Relaxed structures from a DFT study of perovskite CaHfO3; (110) film at +2% biaxial strain

They can include metastable forms, forms that only their symmetry keeps from distorting, and reference structures, such as a clean host or a free molecule. Many lattices were held, and may come from another functional. Learned potentials proposed many of the starting structures, and made any amorphous part.

A crystal, started in the perovskite structure (CaHfO3), relaxed in r2SCAN+rVV10 while clamped as a (110) film:
{"group": "Pnma", "cell": {"a": 5.736, "b": 8.112, "c": 5.49}, "sites": [["Ca", "4c", 0.0517, 0.25, 0.4855], ["Hf", "4a", 0, 0, 0], ["O", "4c", 0.0373, 0.75, 0.1003], ["O", "8d", 0.1997, 0.5546, 0.6958]]}

A crystal, started in the perovskite structure (CaHfO3), relaxed in LDA while clamped as a (110) film:
{"group": "Pnma", "cell": {"a": 5.68, "b": 8.033, "c": 5.431}, "sites": [["Ca", "4c", 0.054, 0.25, 0.484], ["Hf", "4a", 0, 0, 0], ["O", "4c", 0.0398, 0.75, 0.1046], ["O", "8d", 0.1989, 0.5576, 0.695]]}

A crystal, started in the perovskite structure (CaHfO3), loosely relaxed in PBEsol while clamped as a (110) film:
{"group": "Pnma", "cell": {"a": 5.733, "b": 8.108, "c": 5.485}, "sites": [["Ca", "4c", 0.0519, 0.25, 0.985], ["Hf", "4b", 0, 0, 0.5], ["O", "4c", 0.0383, 0.75, 0.6019], ["O", "8d", 0.1999, 0.5558, 0.1962]]}
